Relaxed structures: Zr5Si3 on GaP(110)

The contact is strained to fit the semiconductor's face, in one or more orientations, and the learned potential PET-MAD chose the terminations. DFT then relaxed each cell, with the semiconductor's middle held.

A periodic cell with two interfaces (Ga25P27Si12Zr26), relaxed in r2SCAN:
90
Lattice="0 5.45 0 -7.7075 0 0 1.2628 1.4464 41.3374" pbc="T T T"
Ga -5.781 2.725 0
Ga -1.927 2.725 0
P -3.854 4.088 0
P 0 4.088 0
P -5.781 1.363 1.927
P -1.927 1.363 1.927
Ga -3.854 5.45 1.927
Ga 0 5.45 1.927
Ga -5.781 2.725 3.854
Ga -1.927 2.725 3.854
P -3.854 4.088 3.854
P 0 4.088 3.854
Ga -3.83 5.472 5.742
P -5.78 1.354 5.755
P -1.915 1.369 5.801
Ga -0.007 5.449 5.784
Ga -5.741 2.785 7.628
P -3.8 4.104 7.628
P -0.028 4.056 7.719
Ga -1.945 2.673 7.782
P -5.772 1.315 9.443
Ga -3.805 5.441 9.551
Ga -0.039 5.547 9.614
P -1.944 1.489 9.874
Zr -7.248 3.047 10.665
P -4.906 4.126 11.167
Ga -4.285 2.006 12.263
P -1.252 4.566 12.414
Zr -6.6 5.717 12.494
Zr -1.552 1.831 12.885
Ga -6.477 2.979 13.291
Zr -3.606 4.56 13.343
Si 0.27 1.593 15.043
Si -5.747 4.654 15.03
Zr -4.501 1.763 15.065
Zr -0.867 4.457 15.082
Zr -1.75 1.729 16.801
Zr -3.742 4.463 16.848
Zr -6.588 3.113 17.31
Zr -6.605 5.83 17.392
Si -4.227 1.739 17.786
Si -1.258 4.447 17.782
Si -0.379 1.763 19.326
Si -5.107 4.464 19.331
Zr -2.744 3.106 19.743
Zr -2.738 5.828 19.746
Zr -5.596 1.747 20.257
Zr 0.121 4.473 20.28
Si -3.568 1.745 22.066
Zr -0.778 1.742 22.073
Zr -4.705 4.471 22.061
Si -1.916 4.462 22.072
Zr -5.62 1.744 23.836
Zr 0.126 4.455 23.839
Zr -2.745 3.103 24.409
Zr -2.737 5.823 24.415
Si -0.41 1.724 24.808
Si -5.092 4.487 24.785
Si -4.254 1.732 26.339
Si -1.228 4.451 26.355
Zr -6.588 3.102 26.657
Zr -6.598 5.821 26.751
Zr -3.713 4.48 27.299
Zr -1.832 1.752 27.449
P 0.251 1.752 28.813
P -5.688 4.386 28.871
Zr -4.928 1.702 29.165
Zr -0.519 4.36 29.205
P -2.627 5.898 29.665
Ga -3.092 3.598 29.921
Ga -6.525 1.389 31.547
P -0.647 2.959 31.601
P -4.388 2.779 31.725
Ga -2.456 1.435 31.892
Ga -0.616 4.132 33.634
Ga -4.527 4.21 33.628
P -6.44 5.56 33.587
P -2.54 5.471 33.709
Ga -6.433 1.428 35.549
P -4.519 2.811 35.541
Ga -2.583 1.46 35.576
P -0.642 2.793 35.566
Ga -4.518 4.171 37.484
Ga -0.664 4.171 37.484
P -6.445 5.534 37.484
P -2.591 5.534 37.484
Ga -6.445 1.446 39.411
Ga -2.591 1.446 39.411
P -4.518 2.809 39.411
P -0.664 2.809 39.411
